Relaxed point defects in Ga7AlP8 (F-43m)

Each is one defect in a periodic cell, named by the atoms that it adds and removes. Nearby atoms may have rearranged, and its site needn't be the most stable one. Unless it was free, the lattice is the bulk crystal's, which may come from another functional.

One interstitial H atom (Al4Ga28HP32, charge +1), loosely relaxed in r2SCAN:
65
Lattice="0 10.912 0 -10.912 0 0 0 0 10.912" pbc="T T T"
Al -5.466 0.021 0.006
Ga -8.182 2.772 0.016
Ga -5.428 5.452 0.001
Al -0.007 5.476 0.007
Ga -2.76 8.211 0.022
H -9.935 10.174 0.541
P -6.821 1.395 1.363
P -1.404 1.424 1.406
P -9.548 4.123 1.371
P -4.087 4.109 1.381
P -6.763 6.788 1.39
P -1.384 6.839 1.357
P -4.11 9.575 1.377
P -9.337 9.378 1.528
Ga -2.757 0.009 2.746
Ga -10.886 2.77 2.748
Ga -5.462 2.756 2.738
Ga -8.177 5.471 2.742
Ga -2.732 5.481 2.744
Ga -8.109 0.053 2.794
Ga -5.435 8.193 2.752
Ga -0.055 8.164 2.758
P -9.549 1.378 4.101
P -4.101 1.392 4.102
P -6.822 4.11 4.107
P -1.362 4.119 4.1
P -9.542 6.845 4.098
P -4.087 6.832 4.12
P -6.788 9.56 4.127
P -1.372 9.574 4.095
Ga -5.447 0.029 5.477
Al -0.008 0.022 5.46
Ga -8.182 2.747 5.462
Ga -2.735 2.761 5.456
Al -5.462 5.473 5.473
Ga -0.002 5.489 5.457
Ga -8.181 8.208 5.467
Ga -2.722 8.202 5.467
P -6.822 1.388 6.832
P -1.371 1.393 6.812
P -9.539 4.133 6.806
P -4.093 4.116 6.829
P -6.825 6.843 6.827
P -1.355 6.848 6.834
P -9.551 9.575 6.816
P -4.1 9.561 6.817
Ga -2.768 0.039 8.148
Ga -0.023 2.804 8.138
Ga -8.183 0.006 8.172
Ga -5.456 2.754 8.189
Ga -8.181 5.48 8.188
Ga -2.732 5.487 8.184
Ga -10.883 8.208 8.182
Ga -5.461 8.205 8.184
P -9.537 1.442 9.498
P -1.416 9.551 9.51
P -4.104 1.383 9.555
P -6.818 4.115 9.553
P -1.374 4.123 9.553
P -9.548 6.832 9.562
P -4.096 6.845 9.552
P -6.823 9.568 9.554
Ga -0.326 0.342 10.61
Ga -2.759 2.774 10.906
Ga -8.077 8.097 10.894

One interstitial H atom (Al4Ga28HP32, charge -1), loosely relaxed in r2SCAN:
65
Lattice="0 10.912 0 -10.912 0 0 0 0 10.912" pbc="T T T"
P -6.832 1.341 1.344
P -9.549 4.101 1.348
P -6.814 6.805 1.349
P -1.362 6.813 1.347
P -4.105 9.546 1.349
P -1.365 1.353 1.351
P -4.096 4.071 1.362
P -9.552 9.53 1.366
Ga -10.898 2.721 2.705
Ga -5.452 2.671 2.711
Ga -2.703 5.437 2.712
Ga -0.007 8.163 2.731
Ga -8.182 10.898 2.731
Ga -2.729 10.895 2.712
Ga -8.137 5.463 2.771
Ga -5.457 8.145 2.753
P -9.569 1.337 4.082
P -4.082 1.341 4.09
P -6.841 3.979 4.052
P -1.359 4.066 4.079
P -9.566 6.803 4.093
P -4.01 6.828 4.063
P -6.814 9.547 4.093
P -1.363 9.545 4.082
H -6.743 6.646 4.248
Al -5.705 5.679 5.222
Ga -8.197 2.686 5.444
Ga -0.01 5.443 5.447
Ga -8.136 8.123 5.433
Al -0.023 -0.001 5.457
Ga -2.777 2.769 5.464
Ga -2.702 8.175 5.456
Ga -5.458 10.904 5.454
P -4.191 4.19 6.712
P -6.824 1.35 6.821
P -1.393 1.379 6.806
P -9.544 4.08 6.813
P -1.354 6.812 6.827
P -9.552 9.545 6.789
P -4.094 9.528 6.821
P -6.844 6.843 6.923
Ga -5.438 2.765 8.124
Ga -2.774 5.436 8.13
Ga -2.737 0.003 8.175
Ga -0.012 2.722 8.171
Ga -8.199 5.444 8.211
Ga -10.897 8.189 8.172
Ga -5.454 8.188 8.225
Ga -8.199 10.896 8.167
P -9.558 1.353 9.537
P -4.11 1.373 9.523
P -6.821 4.07 9.543
P -1.392 4.088 9.517
P -1.369 9.542 9.536
P -9.57 6.81 9.557
P -4.084 6.808 9.554
P -6.834 9.552 9.556
Al -5.462 0 10.896
Ga -8.197 2.722 10.906
Ga -2.734 2.716 10.893
Ga -5.461 5.442 10.902
Al -0.021 5.436 10.897
Ga -8.184 8.164 10.909
Ga -2.729 8.183 10.91
Ga 0 10.897 10.904

Be in place of one Ga atom (Al4BeGa27P32, charge -1), loosely relaxed in r2SCAN:
64
Lattice="0 10.912 0 -10.912 0 0 0 0 10.912" pbc="T T T"
Ga -2.694 2.692 0.017
Al -0.007 5.449 0.001
Ga -8.221 8.217 0.018
Al -5.463 10.905 0.001
Be -0.014 10.898 0.012
P -1.278 1.286 1.276
P -9.626 9.635 1.276
P -6.828 1.361 1.359
P -9.551 4.083 1.36
P -4.082 4.084 1.359
P -6.827 6.83 1.359
P -1.36 6.832 1.356
P -4.08 9.553 1.356
Ga -2.692 0.03 2.689
Ga -5.458 2.725 2.718
Ga -0.021 2.693 2.693
Ga -8.187 5.454 2.718
Ga -2.722 5.466 2.717
Ga -10.882 8.22 2.688
Ga -5.446 8.191 2.717
Ga -8.218 10.892 2.692
P -9.56 1.352 4.087
P -4.086 1.363 4.082
P -6.823 4.089 4.089
P -1.365 4.085 4.078
P -9.55 6.826 4.082
P -4.098 6.815 4.093
P -6.827 9.547 4.079
P -1.36 9.552 4.077
Ga -8.193 2.719 5.448
Ga -2.722 8.19 5.442
Ga -5.458 0.001 5.453
Ga -2.723 2.726 5.454
Al -5.462 5.451 5.456
Ga 0 5.454 5.453
Ga -8.187 8.189 5.454
Al -0.007 10.906 5.46
P -6.834 1.36 6.829
P -1.366 1.361 6.826
P -9.553 4.078 6.828
P -4.095 4.089 6.819
P -6.823 6.818 6.819
P -1.363 6.83 6.823
P -9.55 9.547 6.826
P -4.082 9.549 6.822
Ga -8.225 0.023 8.22
Ga -10.889 2.688 8.22
Ga -5.453 2.719 8.188
Ga -8.193 5.459 8.188
Ga -2.723 5.454 8.181
Ga -5.457 8.19 8.181
Ga -0.022 8.217 8.217
Ga -2.695 10.89 8.218
P -6.833 4.079 9.548
P -1.365 4.083 9.545
P -4.086 6.826 9.545
P -6.83 9.546 9.545
P -9.648 1.265 9.644
P -4.091 1.354 9.555
P -9.558 6.821 9.554
P -1.279 9.634 9.623
Ga -8.224 2.689 10.885
Ga -5.457 5.454 10.907
Ga -2.693 8.219 10.879

Be in place of one Ga atom (Al4BeGa27P32, charge +1), loosely relaxed in r2SCAN:
64
Lattice="0 10.912 0 -10.912 0 0 0 0 10.912" pbc="T T T"
Ga -5.395 5.45 0.002
Al -0.062 5.455 0.005
Ga -8.149 8.196 0.03
Be -10.558 10.901 0.02
Al -5.503 10.905 0.007
Ga -2.758 8.25 0.083
P -1.481 0.825 0.824
P -9.535 4.103 1.314
P -9.515 9.586 1.326
P -6.817 1.38 1.382
P -4.026 4.048 1.352
P -6.805 6.781 1.361
P -1.362 6.849 1.375
P -4.221 9.502 1.405
Ga -2.751 10.82 2.65
Ga -5.425 2.726 2.715
Ga -8.167 5.453 2.733
Ga -2.727 5.478 2.714
Ga -10.868 8.218 2.695
Ga -8.151 10.886 2.714
Ga -5.511 8.14 2.774
Ga -10.705 2.9 2.886
P -4.035 1.354 4.046
P -9.552 1.315 4.096
P -6.809 4.077 4.078
P -1.384 4.104 4.107
P -9.534 6.835 4.084
P -4.102 6.806 4.108
P -1.36 9.538 4.063
P -6.809 9.555 4.13
Ga -8.181 2.738 5.444
Ga -2.729 8.202 5.436
Ga -5.396 0.005 5.454
Al -0.062 0 5.46
Ga -2.731 2.712 5.472
Ga -10.867 5.476 5.472
Al -5.473 5.455 5.46
Ga -8.169 8.186 5.465
P -6.823 1.361 6.78
P -1.368 1.376 6.847
P -9.543 4.081 6.839
P -4.098 4.105 6.809
P -6.813 6.835 6.837
P -1.387 6.837 6.838
P -9.538 9.605 6.813
P -4.038 9.561 6.856
Ga -5.528 2.782 8.134
Ga -10.731 8.082 8.067
Ga -8.158 0.031 8.209
Ga -10.879 2.693 8.22
Ga -2.731 5.442 8.202
Ga -8.186 5.476 8.182
Ga -5.429 8.196 8.187
Ga -2.763 0.095 8.253
P -4.241 1.405 9.504
P -1.366 4.066 9.538
P -6.818 9.53 9.534
P -9.548 1.31 9.601
P -6.827 4.133 9.556
P -9.554 6.821 9.604
P -4.044 6.858 9.559
P -1.481 10.044 10.04
Ga -2.753 2.646 10.811
Ga -8.16 2.702 10.883

Mg in place of one Al atom (Al3Ga28MgP32, charge +1), loosely relaxed in r2SCAN:
64
Lattice="0 10.912 0 -10.912 0 0 0 0 10.912" pbc="T T T"
Ga -2.75 8.162 0.027
Al -0.05 5.462 0.098
Al -5.45 10.861 0.098
P -4.045 4.024 1.187
P -6.888 6.867 1.187
P -1.337 1.35 1.366
P -6.817 1.378 1.379
P -9.534 4.095 1.379
P -9.562 9.575 1.366
P -1.458 6.798 1.456
P -4.114 9.454 1.456
Ga -5.349 2.719 2.611
Ga -8.193 5.563 2.611
Ga -8.17 0.009 2.732
Ga -10.903 2.741 2.732
Ga -2.859 5.336 2.717
Ga -5.575 8.053 2.717
Ga -0.004 8.177 2.712
Ga -2.735 10.908 2.712
P -6.47 4.442 3.766
P -4.751 6.161 3.932
P -4.065 1.38 4.072
P -9.447 1.464 4.096
P -1.386 4.079 4.093
P -9.532 6.847 4.073
P -6.832 9.525 4.093
P -1.301 9.611 4.08
Ga -5.449 0.014 5.39
Ga -10.897 5.463 5.39
Al -10.834 0.078 5.471
Ga -2.689 2.695 5.479
Ga -8.055 2.856 5.468
Ga -8.217 8.223 5.479
Ga -2.474 8.438 5.699
Mg -5.62 5.292 6.051
P -1.329 1.35 6.832
P -6.761 1.391 6.794
P -9.521 4.151 6.794
P -1.349 6.778 6.819
P -9.562 9.583 6.831
P -4.135 9.562 6.82
P -3.947 3.911 6.999
P -7.002 6.965 6.999
Ga -8.171 0.045 8.157
Ga -10.868 2.741 8.157
Ga -2.7 5.425 8.231
Ga -5.487 8.212 8.231
Ga -0.008 8.209 8.194
Ga -2.703 10.904 8.195
Ga -5.408 2.643 8.275
Ga -8.269 5.503 8.275
P -9.532 1.38 9.538
P -6.834 4.078 9.526
P -4.087 6.825 9.525
P -4.08 1.257 9.613
P -1.285 4.097 9.555
P -9.655 6.832 9.613
P -1.384 9.528 9.574
P -6.816 9.626 9.555
Ga -2.645 2.667 10.826
Ga -5.465 5.447 10.849
Ga -8.245 8.267 10.826
Ga -10.902 0.01 10.891
Ga -8.177 2.736 10.911

Mg in place of one Al atom (Al7Ga56MgP64, charge -1), relaxed in r2SCAN:
128
Lattice="-10.912 0 10.912 0 10.912 10.912 -10.912 10.912 0" pbc="T T T"
Ga 0 0.001 0
P -1.365 1.365 1.365
P -4.095 4.094 1.362
P -6.819 6.817 1.364
P -9.548 9.548 1.364
Ga -10.914 8.186 2.728
Ga -8.185 10.913 2.727
P -4.093 1.363 4.093
P -6.818 4.092 4.094
P -1.362 4.093 4.094
P -9.547 6.818 4.092
P -4.089 6.822 4.089
P -6.817 9.548 4.094
P -12.259 9.564 4.093
P -9.559 12.264 4.089
Al -5.456 5.462 5.455
Ga -8.188 8.188 5.457
Al -10.912 10.918 5.451
Ga -13.637 13.636 5.457
P -6.818 1.362 6.819
P -9.549 4.093 6.817
P -4.095 4.093 6.817
P -12.286 6.818 6.819
P -6.822 6.821 6.822
P -1.363 6.817 6.819
P -15.005 9.537 6.819
P -4.095 9.548 6.817
P -9.555 9.553 6.819
P -12.275 12.273 6.825
P -6.821 12.283 6.82
P -9.539 15.003 6.82
Ga -10.916 2.728 8.186
Ga -8.187 5.454 8.188
Ga -10.917 8.177 8.176
Ga -5.458 8.187 8.189
Ga -13.646 10.903 8.178
Ga -8.178 10.913 8.178
Ga -2.727 10.913 8.185
Ga -16.366 13.636 8.186
Ga -10.907 13.645 8.179
Ga -13.636 16.363 8.187
P -9.547 1.365 9.546
P -6.817 4.093 9.549
P -15.004 6.82 9.537
P -9.548 6.825 9.549
P -4.092 6.818 9.547
P -12.276 9.546 9.547
P -1.365 9.548 9.547
P -14.998 12.274 9.549
P -9.547 12.276 9.546
P -6.82 15.003 9.539
P -12.261 4.093 9.564
P -17.731 9.564 9.566
P -6.821 9.552 9.555
P -4.089 12.264 9.559
P -12.271 15.001 9.554
P -9.561 17.735 9.561
Ga -13.638 2.727 10.909
Ga -8.186 2.728 10.916
Al -10.912 5.457 10.91
Ga -19.096 8.185 10.911
Ga -13.647 8.177 10.907
Ga -8.176 8.177 10.918
Ga -2.728 8.186 10.914
Al -16.372 10.918 10.911
Ga -10.911 10.91 10.911
Al -5.452 10.918 10.911
Ga -13.644 13.644 10.917
Ga -8.179 13.645 10.907
Ga -16.367 16.367 10.924
Al -10.913 16.376 10.911
P -9.565 4.094 12.259
P -12.274 6.823 12.274
P -6.819 6.818 12.286
P -9.547 9.546 12.276
P -15.004 9.553 12.269
P -4.094 9.564 12.258
P -17.735 12.263 12.264
P -12.275 12.275 12.276
P -6.825 12.272 12.274
P -15.004 15.003 12.285
P -9.554 15.002 12.269
P -12.263 17.735 12.263
Ga -10.908 2.728 13.637
Ga -13.636 5.454 13.636
Ga -16.366 8.187 13.635
Ga -10.906 8.177 13.647
Ga -13.644 10.913 13.644
Ga -8.177 10.903 13.647
Ga -16.396 13.634 13.636
Ga -10.916 13.645 13.644
Ga -5.458 13.636 13.637
Ga -19.099 16.336 13.637
Ga -13.633 16.393 13.634
Ga -8.187 16.363 13.636
Ga -16.338 19.1 13.634
Ga -13.638 21.819 13.638
P -14.946 17.785 14.948
P -9.537 6.819 15.004
P -6.819 9.536 15.005
P -12.27 9.552 15.004
P -15.002 12.284 15.002
P -9.548 12.274 14.998
P -17.781 14.95 14.955
P -12.284 15.003 15.003
Ga -19.1 13.634 16.34
Ga -13.633 19.1 16.339
Ga -13.635 8.187 16.367
Ga -16.367 10.924 16.367
Al -10.912 10.918 16.37
Ga -13.636 13.635 16.396
Ga -8.186 13.636 16.367
Ga -21.811 16.368 16.368
Mg -16.369 16.377 16.367
Ga -10.923 16.367 16.367
Ga -19.102 19.101 16.398
Ga -16.368 21.811 16.368
P -9.566 9.565 17.73
P -12.264 12.263 17.734
P -14.956 14.952 17.78
P -17.789 17.784 17.789
Ga -10.91 8.186 19.096
Ga -16.339 13.635 19.099
Ga -13.637 16.336 19.099
Ga -19.103 16.394 19.103
Ga -16.397 19.101 19.102
Ga -19.098 21.818 19.097
Ga -16.368 16.368 21.811

Fe in place of one Al atom (Al3FeGa28P32, charge -1, atomic moments summing to 3.5 μB), loosely relaxed in r2SCAN:
64
Lattice="0 10.912 0 -10.912 0 0 0 0 10.912" pbc="T T T"
Al -0.002 5.453 0.003
Al -5.453 10.906 0.003
P -6.82 1.364 1.355
P -1.361 1.361 1.361
P -9.544 4.088 1.356
P -4.086 4.091 1.361
P -6.816 6.821 1.361
P -1.362 6.819 1.362
P -9.546 9.546 1.36
P -4.088 9.545 1.363
Ga -8.18 0.002 2.725
Ga -2.727 -0.001 2.727
Ga -10.905 2.727 2.725
Ga -5.47 2.742 2.731
Ga -8.166 5.438 2.731
Ga -2.744 5.478 2.741
Ga -10.908 8.181 2.727
Ga -5.431 8.166 2.742
P -9.542 1.366 4.097
P -4.091 1.367 4.088
P -6.786 4.122 4.096
P -1.363 4.091 4.085
P -9.541 6.817 4.089
P -4.133 6.776 4.117
P -6.817 9.546 4.087
P -1.369 9.538 4.091
Ga -8.155 2.755 5.434
Ga -2.752 8.158 5.434
Al -0.001 10.907 5.45
Ga -2.743 2.749 5.465
Fe -5.465 5.444 5.466
Ga 0.001 5.457 5.451
Ga -8.16 8.165 5.465
Ga -5.45 10.91 5.452
P -6.809 1.371 6.813
P -1.361 1.369 6.814
P -9.539 4.099 6.815
P -4.117 4.113 6.8
P -6.796 6.792 6.801
P -1.368 6.818 6.819
P -9.54 9.547 6.814
P -4.091 9.541 6.821
Ga -8.171 0.006 8.172
Ga -2.726 0.002 8.177
Ga -10.902 2.736 8.173
Ga -5.428 2.741 8.173
Ga -2.739 5.432 8.167
Ga -8.169 5.482 8.173
Ga -10.906 8.181 8.176
Ga -5.476 8.169 8.169
P -9.544 1.363 9.538
P -6.814 4.096 9.54
P -1.356 4.09 9.546
P -4.087 6.82 9.54
P -1.36 9.547 9.543
P -6.818 9.553 9.546
P -4.091 1.353 9.553
P -9.555 6.818 9.554
Ga -10.906 0.001 10.905
Ga -8.176 2.732 10.898
Ga -2.725 2.727 10.905
Ga -5.449 5.457 10.907
Ga -8.179 8.182 10.906
Ga -2.724 8.183 10.908

Fe in place of one Al atom (Al3FeGa28P32, charge +1, atomic moments summing to 3.6 μB), loosely relaxed in r2SCAN:
64
Lattice="0 10.912 0 -10.912 0 0 0 0 10.912" pbc="T T T"
Al -0.004 5.464 0.005
Al -5.444 10.905 0.006
P -6.814 1.378 1.368
P -1.358 1.364 1.356
P -9.533 4.095 1.369
P -4.087 4.096 1.357
P -6.812 6.821 1.357
P -1.376 6.82 1.367
P -4.088 9.532 1.367
P -9.543 9.55 1.355
Ga -8.178 0.012 2.72
Ga -10.898 2.73 2.72
Ga -5.417 2.741 2.74
Ga -8.17 5.493 2.739
Ga -2.729 5.456 2.738
Ga -5.452 8.179 2.738
Ga 0.001 8.193 2.711
Ga -2.715 10.908 2.712
P -4.082 1.348 4.088
P -9.546 1.362 4.088
P -6.801 4.11 4.122
P -1.357 4.087 4.084
P -9.561 6.827 4.09
P -4.145 6.764 4.136
P -1.369 9.539 4.079
P -6.82 9.552 4.084
Ga -2.71 2.721 5.441
Ga -8.187 8.2 5.441
Al -0.003 10.905 5.449
Ga -5.458 0.004 5.451
Ga -8.184 2.724 5.469
Ga -10.905 5.449 5.451
Fe -5.467 5.442 5.473
Ga -2.726 8.182 5.451
P -6.819 1.356 6.82
P -1.36 1.361 6.821
P -9.551 4.088 6.821
P -4.112 4.094 6.775
P -6.815 6.797 6.776
P -1.36 6.816 6.807
P -9.547 9.549 6.822
P -4.091 9.548 6.807
Ga -8.182 0.003 8.186
Ga -2.721 0.003 8.183
Ga -10.905 2.725 8.187
Ga -5.45 2.727 8.176
Ga -8.181 5.457 8.176
Ga -2.726 5.475 8.168
Ga -10.904 8.186 8.183
Ga -5.432 8.181 8.169
P -4.093 1.359 9.545
P -6.814 4.093 9.535
P -1.369 4.087 9.535
P -9.549 6.815 9.545
P -4.098 6.808 9.542
P -6.82 9.539 9.536
P -1.364 9.543 9.543
P -9.542 1.366 9.553
Ga -10.904 0.003 10.906
Ga -8.169 2.74 10.908
Ga -2.722 2.727 10.905
Ga -5.458 5.45 10.908
Ga -8.18 8.185 10.905
Ga -2.723 8.184 10.905

Fe in place of one Al atom (Al3FeGa28P32, charge -3, atomic moments summing to 2 μB), loosely relaxed in r2SCAN:
64
Lattice="0 10.912 0 -10.912 0 0 0 0 10.912" pbc="T T T"
Ga -2.733 2.73 0.001
Ga -8.177 8.174 0.001
P -6.816 1.363 1.359
P -1.367 1.36 1.367
P -9.545 4.092 1.36
P -4.098 4.085 1.376
P -6.821 6.81 1.376
P -1.359 6.813 1.359
P -9.547 9.54 1.366
P -4.095 9.549 1.359
Ga -2.738 0.001 2.738
Ga -0.003 2.73 2.733
Ga -10.907 8.171 2.737
Ga -8.178 10.906 2.733
Ga -5.518 2.776 2.783
Ga -8.132 5.391 2.784
Ga -2.756 5.485 2.755
Ga -5.426 8.155 2.756
P -9.552 1.356 4.085
P -4.094 1.376 4.094
P -1.377 4.085 4.097
P -9.535 6.813 4.094
P -4.119 6.792 4.117
P -6.824 9.533 4.099
P -1.36 9.548 4.095
P -6.712 4.197 4.22
Ga -8.134 2.775 5.394
Fe -5.389 5.52 5.39
Ga -2.756 8.155 5.426
Al -10.909 10.911 5.449
Ga -5.456 0.002 5.455
Ga -2.785 2.776 5.517
Ga -10.908 5.451 5.455
Ga -8.132 8.123 5.516
P -4.222 4.196 6.712
P -6.713 6.687 6.713
P -6.814 1.383 6.813
P -1.36 1.363 6.815
P -9.525 4.093 6.813
P -1.376 6.81 6.821
P -9.545 9.547 6.814
P -4.099 9.533 6.823
Ga -5.395 2.774 8.134
Ga -2.784 5.391 8.131
Ga -8.134 5.511 8.134
Ga -5.516 8.123 8.132
Ga -8.168 0.006 8.167
Ga -10.901 2.74 8.168
Ga -0.002 8.174 8.176
Ga -2.733 10.906 8.177
P -9.544 1.363 9.543
P -6.815 4.093 9.525
P -1.36 4.092 9.544
P -4.094 6.813 9.534
P -6.815 9.547 9.544
P -1.367 9.54 9.546
P -4.086 1.355 9.552
P -9.552 6.821 9.551
Ga -8.169 2.739 10.9
Al -10.909 5.458 10.908
Ga -5.456 5.451 10.906
Ga -2.738 8.17 10.906
Ga -10.909 10.91 10.908
Al -5.45 10.91 10.908

Fe in place of one Al atom (Al3FeGa28P32, charge -2, atomic moments summing to 2.6 μB), loosely relaxed in r2SCAN:
64
Lattice="0 10.912 0 -10.912 0 0 0 0 10.912" pbc="T T T"
Ga -5.451 5.455 -0.001
Al -5.452 10.907 -0.001
P -6.815 1.364 1.356
P -1.363 1.362 1.362
P -9.543 4.093 1.356
P -4.089 4.089 1.369
P -6.818 6.817 1.37
P -1.363 6.815 1.363
P -9.545 9.544 1.362
P -4.092 9.544 1.363
Ga -8.175 -0.001 2.727
Ga -2.732 0 2.731
Ga -10.908 2.733 2.727
Ga -10.907 8.176 2.731
Ga -5.491 2.758 2.756
Ga -8.152 5.418 2.757
Ga -2.758 5.49 2.757
Ga -5.42 8.151 2.757
P -9.55 1.357 4.09
P -4.091 1.371 4.09
P -6.76 4.149 4.148
P -1.37 4.089 4.088
P -9.538 6.817 4.092
P -4.148 6.761 4.148
P -6.819 9.539 4.09
P -1.364 9.544 4.092
Ga -8.151 2.759 5.41
Ga -2.758 8.151 5.42
Ga -2.756 2.758 5.49
Fe -5.457 5.453 5.457
Ga 0.001 5.455 5.45
Ga -8.152 8.153 5.49
Ga -5.452 10.91 5.45
Al -0.001 10.907 5.452
P -6.81 1.377 6.81
P -1.357 1.365 6.815
P -9.533 4.097 6.811
P -4.148 4.149 6.759
P -6.761 6.762 6.76
P -1.369 6.817 6.817
P -4.091 9.54 6.818
P -9.544 9.552 6.816
Ga -8.168 0.01 8.167
Ga -2.728 -0.001 8.174
Ga -10.899 2.738 8.169
Ga -5.411 2.759 8.151
Ga -2.757 5.419 8.151
Ga -8.15 5.496 8.151
Ga -10.908 8.178 8.174
Ga -5.49 8.153 8.151
P -9.541 1.366 9.541
P -4.09 1.358 9.549
P -6.812 4.097 9.534
P -1.357 4.092 9.541
P -9.55 6.817 9.55
P -4.093 6.817 9.538
P -1.363 9.544 9.545
P -6.816 9.552 9.542
Ga -10.906 0.001 10.906
Ga -8.17 2.738 10.899
Ga -2.728 2.733 10.907
Al -0.001 5.455 10.911
Ga -8.174 8.178 10.907
Ga -2.731 8.175 10.907

Fe in place of one Al atom (Al3FeGa28P32, atomic moments summing to 4.2 μB), relaxed in r2SCAN:
64
Lattice="0 10.912 0 -10.912 0 0 0 0 10.912" pbc="T T T"
Al -0.003 5.454 0.005
Al -5.454 10.905 0.005
P -6.821 1.369 1.361
P -1.361 1.361 1.358
P -9.54 4.088 1.361
P -4.087 4.091 1.356
P -6.816 6.821 1.357
P -1.368 6.819 1.368
P -9.547 9.546 1.358
P -4.089 9.539 1.369
Ga -8.184 0.003 2.721
Ga -10.905 2.724 2.721
Ga -5.446 2.732 2.724
Ga -8.176 5.462 2.725
Ga -2.734 5.456 2.734
Ga -10.91 8.186 2.722
Ga -5.452 8.174 2.734
Ga -2.723 10.91 2.722
P -9.548 1.36 4.091
P -4.089 1.359 4.089
P -6.804 4.104 4.094
P -1.357 4.09 4.086
P -9.549 6.819 4.089
P -4.125 6.783 4.124
P -1.369 9.538 4.088
P -6.818 9.551 4.087
Ga -8.176 2.732 5.446
Ga -2.726 2.732 5.446
Ga -8.177 8.182 5.446
Fe -5.467 5.442 5.464
Ga -10.91 5.456 5.453
Ga -2.735 8.173 5.451
Ga -5.452 10.91 5.453
Al -0.004 10.905 5.45
P -6.812 1.366 6.813
P -1.36 1.367 6.817
P -9.542 4.096 6.813
P -4.096 4.105 6.802
P -6.804 6.813 6.803
P -1.359 6.822 6.818
P -9.541 9.548 6.818
P -4.086 9.55 6.819
Ga -8.176 0.006 8.176
Ga -2.722 0.005 8.182
Ga -10.902 2.732 8.176
Ga -5.444 2.732 8.177
Ga -8.177 5.464 8.177
Ga -2.726 5.46 8.176
Ga -10.903 8.186 8.182
Ga -5.447 8.182 8.176
P -9.545 1.363 9.543
P -4.093 1.358 9.55
P -6.813 4.095 9.541
P -1.36 4.09 9.541
P -4.088 6.82 9.547
P -6.818 9.548 9.54
P -1.361 9.547 9.545
P -9.551 6.816 9.55
Ga -10.907 0 10.906
Ga -8.178 2.731 10.9
Ga -2.722 2.725 10.903
Ga -5.452 5.456 10.907
Ga -8.182 8.185 10.903
Ga -2.722 8.186 10.91

Co in place of one Al atom (Al3CoGa28P32, atomic moments summing to 1.8 μB), relaxed in r2SCAN:
64
Lattice="0 10.912 0 -10.912 0 0 0 0 10.912" pbc="T T T"
Al -0.004 5.46 0.003
Al -5.448 10.906 0.002
P -6.808 1.384 1.374
P -1.359 1.362 1.361
P -9.525 4.1 1.373
P -4.082 4.101 1.366
P -6.808 6.826 1.366
P -1.371 6.817 1.363
P -9.544 9.547 1.363
P -4.091 9.538 1.362
Ga -8.175 0.013 2.725
Ga -10.897 2.734 2.724
Ga -0.005 8.187 2.721
Ga -2.72 10.903 2.72
Ga -5.432 2.765 2.761
Ga -8.147 5.479 2.76
Ga -2.745 5.482 2.756
Ga -5.425 8.163 2.756
P -9.542 1.369 4.093
P -4.084 1.358 4.089
P -1.364 4.087 4.082
P -4.163 6.745 4.15
P -9.55 6.826 4.092
P -6.82 9.545 4.081
P -1.369 9.539 4.088
P -6.77 4.143 4.177
Ga 0 5.451 5.448
Ga -2.751 8.155 5.424
Ga -5.457 10.909 5.448
Al 0 10.906 5.448
Ga -8.169 2.741 5.462
Ga -2.721 2.73 5.458
Co -5.463 5.446 5.48
Ga -8.175 8.188 5.458
P -4.149 4.102 6.736
P -6.805 6.76 6.737
P -6.814 1.361 6.82
P -1.355 1.36 6.821
P -9.548 4.094 6.82
P -1.371 6.818 6.808
P -4.088 9.538 6.805
P -9.547 9.553 6.822
Ga -2.757 5.453 8.139
Ga -5.452 8.153 8.139
Ga -8.174 0.001 8.183
Ga -2.727 0.002 8.178
Ga -10.906 2.731 8.183
Ga -5.432 2.738 8.16
Ga -8.17 5.477 8.16
Ga -10.906 8.18 8.178
P -4.092 1.361 9.549
P -6.812 4.096 9.526
P -1.378 4.095 9.528
P -9.548 6.814 9.549
P -4.101 6.807 9.533
P -6.812 9.529 9.53
P -1.365 9.543 9.541
P -9.539 1.368 9.55
Ga -10.903 0.002 10.906
Ga -8.163 2.745 10.907
Ga -2.724 2.731 10.907
Ga -5.459 5.449 10.909
Ga -8.177 8.182 10.906
Ga -2.729 8.18 10.903

Co in place of one Al atom (Al3CoGa28P32, charge +2), relaxed in r2SCAN:
64
Lattice="0 10.912 0 -10.912 0 0 0 0 10.912" pbc="T T T"
Ga -10.908 0.004 0.007
Ga -5.456 5.456 0.005
Al -0.007 5.466 0.014
Ga -2.724 8.187 0.022
Al -5.446 10.905 0.014
P -6.825 1.38 1.38
P -1.369 1.354 1.376
P -9.532 4.087 1.38
P -4.096 4.086 1.361
P -6.825 6.816 1.361
P -1.392 6.811 1.399
P -9.558 9.543 1.375
P -4.101 9.52 1.399
Ga -8.192 0.011 2.723
Ga -10.901 2.72 2.723
Ga -5.421 2.738 2.737
Ga -8.174 5.491 2.737
Ga -0.015 8.187 2.733
Ga -2.724 10.897 2.733
Ga -2.753 5.414 2.758
Ga -5.497 8.159 2.758
P -9.534 1.377 4.104
P -4.095 1.356 4.102
P -1.351 4.09 4.1
P -9.556 6.817 4.102
P -1.395 9.517 4.11
P -6.821 9.561 4.1
P -6.725 4.187 4.171
P -4.241 6.671 4.245
Ga -2.729 2.742 5.424
Ga -8.17 8.183 5.424
Ga -5.456 0.005 5.466
Ga -8.168 2.744 5.486
Co -5.494 5.418 5.492
Ga -10.907 5.456 5.466
Ga -2.757 8.156 5.501
Al -0.008 10.904 5.451
P -4.166 4.199 6.723
P -6.713 6.746 6.722
P -6.814 1.366 6.822
P -1.376 1.381 6.83
P -9.546 4.098 6.822
P -1.352 6.821 6.831
P -9.531 9.536 6.83
P -4.091 9.56 6.832
Ga -8.183 0.009 8.188
Ga -2.715 0.014 8.203
Ga -10.903 2.729 8.189
Ga -5.478 2.75 8.17
Ga -8.162 5.433 8.17
Ga -2.727 5.494 8.18
Ga -10.898 8.197 8.203
Ga -5.418 8.185 8.18
P -4.1 1.381 9.54
P -1.374 4.087 9.538
P -9.53 6.812 9.54
P -6.825 9.538 9.537
P -9.55 1.361 9.557
P -6.813 4.099 9.555
P -4.095 6.817 9.562
P -1.367 9.545 9.567
Ga -8.182 2.73 10.908
Ga -2.716 2.721 10.909
Ga -8.191 8.196 10.909
